Relaxed point defects in GeCuPS (Pca21)

Each is one defect in a periodic cell, named by the atoms that it adds and removes. Nearby atoms may have rearranged, and its site needn't be the most stable one. Unless it was free, the lattice is the bulk crystal's, which may come from another functional.

One Cu vacancy (Cu15Ge16P16S16), relaxed in r2SCAN:
63
Lattice="-6.4753 -7.4855 6.1819 6.4753 -7.4855 6.1819 6.4753 7.4855 6.1819" pbc="T T T"
S 0.507 -2.837 2.368
Ge -0.49 -0.946 3.008
Ge 2.737 0.958 3.007
Cu 2.673 -2.767 3.173
P -3.763 -6.442 5.382
P 2.721 -6.445 5.375
P -0.508 -1.027 5.378
P 2.733 1.031 5.379
S -0.512 -4.65 5.458
S 2.741 -2.833 5.465
Ge 0.489 -6.534 6.105
Ge 3.778 -0.953 6.088
Cu -2.694 -4.684 6.244
Cu 3.839 -4.727 6.241
Cu 0.573 -2.765 6.252
Cu 3.809 2.77 6.255
P -2.723 -8.515 8.475
P 3.748 -8.523 8.466
P 0.51 -6.454 8.474
P 6.98 -6.44 8.462
S 3.746 -4.65 8.544
S -2.741 -4.641 8.547
S 0.503 -2.837 8.545
S 6.959 -2.815 8.485
P 3.76 -1.027 8.464
P 6.981 1.022 8.468
S 3.738 2.844 8.546
S 0.499 -10.317 8.556
Ge -0.497 -8.436 9.236
Ge 2.744 -6.529 9.196
Ge -0.499 -0.953 9.191
Ge 5.998 -0.988 9.194
Ge 9.216 0.948 9.183
Ge 2.748 0.953 9.193
Cu 5.929 -4.676 9.335
Cu 2.673 -2.763 9.338
Cu 9.089 -2.76 9.325
Cu 5.904 2.761 9.347
Cu 2.671 -10.241 9.378
Cu -0.578 -4.721 9.35
S 2.701 -10.301 11.648
P -0.462 -8.622 11.59
P 2.724 -6.46 11.567
S -0.498 -4.677 11.642
S 5.973 -4.646 11.636
S 2.734 -2.834 11.635
S 9.199 -2.835 11.631
P -0.51 -1.054 11.561
P 5.954 -1.034 11.572
S -0.483 -12.129 11.651
Ge 0.461 -14.001 12.261
Ge 3.725 -8.473 12.262
Ge 0.48 -6.59 12.274
Ge 6.976 -6.53 12.282
Ge 10.206 -0.953 12.275
Ge 3.724 -0.943 12.287
Cu 3.807 -4.722 12.438
Cu 0.568 -2.788 12.439
Cu 7.04 -2.764 12.455
P 3.747 -8.529 14.643
P 6.989 -6.445 14.652
S 3.746 -4.65 14.728
Cu 5.91 -4.728 15.564
